Relaxed structures: Fm-3m MgS(100) on I-42d SiO2(100)

8 cells of MgS(100) on 3 of SiO2(100), with [011] along [001]; the film is strained by +0.0% and −0.4% in the plane and +0.3% along its normal. The learned potential PET-MAD placed the film on the substrate, for up to three pairs of terminations. DFT then relaxed up to 6 Å on each side of the interface, with the rest of the substrate held and the rest of the film rigid, and the same atoms of each slab alone.

The interface (56 Mg, 96 O, 56 S and 48 Si atoms), relaxed in r2SCAN+rVV10:
256
Lattice="0 7.2981 0 -14.6569 0 0 0 0 50.4" pbc="T T F"
O -10.569 0.757 6.592
O -5.684 0.757 6.592
O -0.798 0.757 6.592
O -13.589 2.741 7.266
O -8.704 2.741 7.266
O -3.818 2.741 7.266
Si -9.939 1.635 7.65
Si -5.054 1.635 7.65
Si -0.168 1.635 7.65
Si -12.487 3.279 8.229
Si -7.601 3.279 8.229
Si -2.716 3.279 8.229
O -11.031 2.753 8.379
O -6.146 2.753 8.379
O -1.26 2.753 8.379
O -14.115 1.015 9.028
O -9.229 1.015 9.028
O -4.343 1.015 9.028
O -12.794 4.591 9.049
O -7.909 4.591 9.049
O -3.023 4.591 9.049
O -10.913 6.358 9.707
O -6.028 6.358 9.707
O -1.142 6.358 9.707
Si -14.616 0.046 10.214
Si -9.73 0.046 10.214
Si -4.845 0.046 10.214
Si -12.168 5.525 10.259
Si -7.282 5.525 10.259
Si -2.396 5.525 10.259
O -13.365 6.47 10.749
O -8.48 6.47 10.749
O -3.594 6.47 10.749
O -11.689 4.554 11.447
O -6.803 4.554 11.447
O -1.917 4.554 11.447
O -10.299 0.913 11.455
O -5.414 0.913 11.455
O -0.528 0.913 11.455
O -13.435 2.737 12.153
O -8.55 2.737 12.153
O -3.664 2.737 12.153
Si -9.771 1.825 12.68
Si -4.886 1.825 12.68
Si 0 1.825 12.68
Si -12.214 3.649 12.68
Si -7.329 3.649 12.68
Si -2.443 3.649 12.68
O -10.993 2.737 13.207
O -6.107 2.737 13.207
O -1.221 2.737 13.207
O -14.13 0.912 13.902
O -9.244 0.912 13.902
O -4.359 0.912 13.902
O -12.741 4.561 13.902
O -7.856 4.561 13.902
O -2.97 4.561 13.902
O -10.993 6.386 14.596
O -6.107 6.386 14.596
O -1.221 6.386 14.596
Si -9.771 0 15.123
Si -4.886 0 15.123
Si 0 0 15.123
Si -12.214 5.474 15.123
Si -7.329 5.474 15.123
Si -2.443 5.474 15.123
O -13.435 6.386 15.65
O -8.55 6.386 15.65
O -3.664 6.386 15.65
O -10.299 0.912 16.345
O -5.413 0.912 16.345
O -0.527 0.912 16.345
O -11.687 4.561 16.345
O -6.801 4.561 16.345
O -1.916 4.561 16.345
O -13.435 2.737 17.039
O -8.55 2.737 17.039
O -3.664 2.737 17.039
Si -9.771 1.825 17.566
Si -4.886 1.825 17.566
Si 0 1.825 17.566
Si -12.214 3.649 17.566
Si -7.329 3.649 17.566
Si -2.443 3.649 17.566
O -10.993 2.737 18.093
O -6.107 2.737 18.093
O -1.221 2.737 18.093
O -14.13 0.912 18.787
O -9.244 0.912 18.787
O -4.359 0.912 18.787
O -12.741 4.561 18.787
O -7.856 4.561 18.787
O -2.97 4.561 18.787
O -10.993 6.386 19.482
O -6.107 6.386 19.482
O -1.221 6.386 19.482
Si -9.771 0 20.009
Si -4.886 0 20.009
Si 0 0 20.009
Si -12.214 5.474 20.009
Si -7.329 5.474 20.009
Si -2.443 5.474 20.009
O -13.435 6.388 20.519
O -8.558 6.368 20.541
O -3.649 6.394 20.547
O -1.872 4.478 21.138
O -11.818 4.493 21.215
O -6.719 4.552 21.181
O -5.476 0.806 21.259
O -10.269 0.898 21.269
O -0.386 0.931 21.305
O -3.562 2.468 21.707
O -8.421 2.659 21.769
Si -2.489 3.53 22.278
Si -7.209 3.557 22.343
Si -4.814 1.714 22.401
Si -9.699 1.898 22.416
O -13.399 2.701 22.492
Si -12.158 3.754 22.612
Si -0.048 1.764 22.663
O -5.956 2.712 22.901
O -10.84 2.898 22.942
O -1.298 2.738 23.011
O -3.298 4.485 23.304
O -7.702 4.356 23.621
O -4.316 0.865 23.687
O -9.171 1.16 23.749
O -12.438 4.888 23.723
O -14.578 0.764 23.954
O -6.341 6.598 24.297
O -1.401 5.908 24.415
O -11.343 7.232 24.595
Si -2.798 5.107 24.695
Si -7.467 5.481 24.737
O -8.929 6.129 24.781
Si -9.756 0.193 24.909
Si -4.997 7.287 24.876
Si -12.113 5.823 25.023
Si -0.349 6.96 25.058
O -3.869 6.191 25.316
O -13.668 6.188 25.595
O -2.752 4.049 25.865
O -6.993 4.809 26.105
O -11.233 5.164 26.125
S -5.282 1.073 26.666
S -9.099 0.905 26.822
Mg -7.1 2.927 26.825
S -1.283 0.356 26.908
Mg -3.142 2.572 27.059
Mg -3.054 5.399 27.477
Mg -10.764 5.577 27.92
Mg -6.917 5.524 27.982
Mg -14.049 5.683 27.953
S -12.426 0.285 28.204
Mg -10.687 2.207 28.202
S -4.966 4.045 28.18
Mg -14.183 2.069 28.307
S -12.496 3.816 28.334
S -1.236 3.905 28.259
S -8.842 4.015 28.28
S -6.872 5.94 30.537
S -3.24 5.869 30.649
Mg -12.391 0.263 30.736
S -3.214 2.092 30.741
Mg -8.697 3.949 30.736
Mg -5.011 3.926 30.656
Mg -1.44 3.966 30.732
S -14.275 5.808 30.742
S -10.518 5.809 30.739
S -14.285 2.049 30.816
S -10.53 2.083 30.766
S -6.882 2.139 30.778
Mg -12.418 3.97 30.787
Mg -8.699 0.35 30.913
Mg -1.451 0.288 30.946
Mg -5.042 0.386 30.889
S -12.392 0.313 33.373
S -8.727 0.313 33.373
S -5.063 0.313 33.373
S -1.399 0.313 33.373
Mg -14.224 2.137 33.373
Mg -10.56 2.137 33.373
Mg -6.895 2.137 33.373
Mg -3.231 2.137 33.373
S -12.392 3.962 33.373
S -8.727 3.962 33.373
S -5.063 3.962 33.373
S -1.399 3.962 33.373
Mg -14.224 5.786 33.373
Mg -10.56 5.786 33.373
Mg -6.895 5.786 33.373
Mg -3.231 5.786 33.373
Mg -12.392 0.313 35.971
Mg -8.727 0.313 35.971
Mg -5.063 0.313 35.971
Mg -1.399 0.313 35.971
S -14.224 2.137 35.971
S -10.56 2.137 35.971
S -6.895 2.137 35.971
S -3.231 2.137 35.971
Mg -12.392 3.962 35.971
Mg -8.727 3.962 35.971
Mg -5.063 3.962 35.971
Mg -1.399 3.962 35.971
S -14.224 5.786 35.971
S -10.56 5.786 35.971
S -6.895 5.786 35.971
S -3.231 5.786 35.971
S -12.392 0.313 38.57
S -8.727 0.313 38.57
S -5.063 0.313 38.57
S -1.399 0.313 38.57
Mg -14.224 2.137 38.57
Mg -10.56 2.137 38.57
Mg -6.895 2.137 38.57
Mg -3.231 2.137 38.57
S -12.392 3.962 38.57
S -8.727 3.962 38.57
S -5.063 3.962 38.57
S -1.399 3.962 38.57
Mg -14.224 5.786 38.57
Mg -10.56 5.786 38.57
Mg -6.895 5.786 38.57
Mg -3.231 5.786 38.57
S -14.225 2.134 41.136
S -10.56 2.134 41.136
S -6.896 2.134 41.136
S -3.232 2.134 41.136
S -14.225 5.783 41.136
S -10.56 5.783 41.136
S -6.896 5.783 41.136
S -3.232 5.783 41.136
Mg -12.392 0.312 41.217
Mg -8.728 0.312 41.217
Mg -5.064 0.312 41.217
Mg -1.399 0.312 41.217
Mg -12.392 3.961 41.217
Mg -8.728 3.961 41.217
Mg -5.064 3.961 41.217
Mg -1.399 3.961 41.217
Mg -14.227 2.136 43.646
Mg -10.562 2.136 43.646
Mg -6.898 2.136 43.646
Mg -3.234 2.136 43.646
Mg -14.227 5.785 43.646
Mg -10.562 5.785 43.646
Mg -6.898 5.785 43.646
Mg -3.234 5.785 43.646
S -12.393 0.309 43.83
S -8.729 0.309 43.83
S -5.065 0.309 43.83
S -1.401 0.309 43.83
S -12.393 3.958 43.83
S -8.729 3.958 43.83
S -5.065 3.958 43.83
S -1.401 3.958 43.83

The strained slab of Fm-3m MgS(100) alone (56 Mg and 56 S atoms), relaxed in r2SCAN+rVV10:
112
Lattice="0 7.2981 0 -14.6569 0 0 0 0 28.8" pbc="T T F"
S -12.383 0.314 6.527
S -8.719 0.314 6.527
S -5.055 0.314 6.527
S -1.391 0.314 6.527
S -12.383 3.963 6.527
S -8.719 3.963 6.527
S -5.055 3.963 6.527
S -1.391 3.963 6.527
Mg -14.216 2.139 6.715
Mg -10.552 2.139 6.715
Mg -6.888 2.139 6.715
Mg -3.223 2.139 6.715
Mg -14.216 5.788 6.715
Mg -10.552 5.788 6.715
Mg -6.888 5.788 6.715
Mg -3.223 5.788 6.715
Mg -12.383 0.315 9.157
Mg -8.719 0.315 9.157
Mg -5.055 0.315 9.157
Mg -1.391 0.315 9.157
S -14.215 2.139 9.221
S -10.551 2.139 9.221
S -6.887 2.139 9.221
S -3.223 2.139 9.221
Mg -12.383 3.964 9.157
Mg -8.719 3.964 9.157
Mg -5.055 3.964 9.157
Mg -1.391 3.964 9.157
S -14.215 5.788 9.221
S -10.551 5.788 9.221
S -6.887 5.788 9.221
S -3.223 5.788 9.221
S -12.383 0.316 11.801
S -8.719 0.316 11.801
S -5.054 0.316 11.801
S -1.39 0.316 11.801
Mg -14.215 2.14 11.801
Mg -10.551 2.14 11.801
Mg -6.886 2.14 11.801
Mg -3.222 2.14 11.801
S -12.383 3.965 11.801
S -8.719 3.965 11.801
S -5.054 3.965 11.801
S -1.39 3.965 11.801
Mg -14.215 5.789 11.801
Mg -10.551 5.789 11.801
Mg -6.886 5.789 11.801
Mg -3.222 5.789 11.801
Mg -12.383 0.316 14.4
Mg -8.719 0.316 14.4
Mg -5.054 0.316 14.4
Mg -1.39 0.316 14.4
S -14.215 2.14 14.4
S -10.551 2.14 14.4
S -6.886 2.14 14.4
S -3.222 2.14 14.4
Mg -12.383 3.965 14.4
Mg -8.719 3.965 14.4
Mg -5.054 3.965 14.4
Mg -1.39 3.965 14.4
S -14.215 5.789 14.4
S -10.551 5.789 14.4
S -6.886 5.789 14.4
S -3.222 5.789 14.4
S -12.383 0.316 16.998
S -8.719 0.316 16.998
S -5.054 0.316 16.998
S -1.39 0.316 16.998
Mg -14.215 2.14 16.998
Mg -10.551 2.14 16.998
Mg -6.886 2.14 16.998
Mg -3.222 2.14 16.998
S -12.383 3.965 16.998
S -8.719 3.965 16.998
S -5.054 3.965 16.998
S -1.39 3.965 16.998
Mg -14.215 5.789 16.998
Mg -10.551 5.789 16.998
Mg -6.886 5.789 16.998
Mg -3.222 5.789 16.998
Mg -12.383 0.315 19.645
Mg -8.719 0.315 19.645
Mg -5.054 0.315 19.645
Mg -1.39 0.315 19.645
S -14.216 2.137 19.565
S -10.551 2.137 19.565
S -6.887 2.137 19.565
S -3.223 2.137 19.565
Mg -12.383 3.963 19.645
Mg -8.719 3.963 19.645
Mg -5.054 3.963 19.645
Mg -1.39 3.963 19.645
S -14.216 5.786 19.565
S -10.551 5.786 19.565
S -6.887 5.786 19.565
S -3.223 5.786 19.565
Mg -14.218 2.139 22.074
Mg -10.553 2.139 22.074
Mg -6.889 2.139 22.074
Mg -3.225 2.139 22.074
Mg -14.218 5.788 22.074
Mg -10.553 5.788 22.074
Mg -6.889 5.788 22.074
Mg -3.225 5.788 22.074
S -12.384 0.312 22.259
S -8.72 0.312 22.259
S -5.056 0.312 22.259
S -1.391 0.312 22.259
S -12.384 3.961 22.259
S -8.72 3.961 22.259
S -5.056 3.961 22.259
S -1.391 3.961 22.259
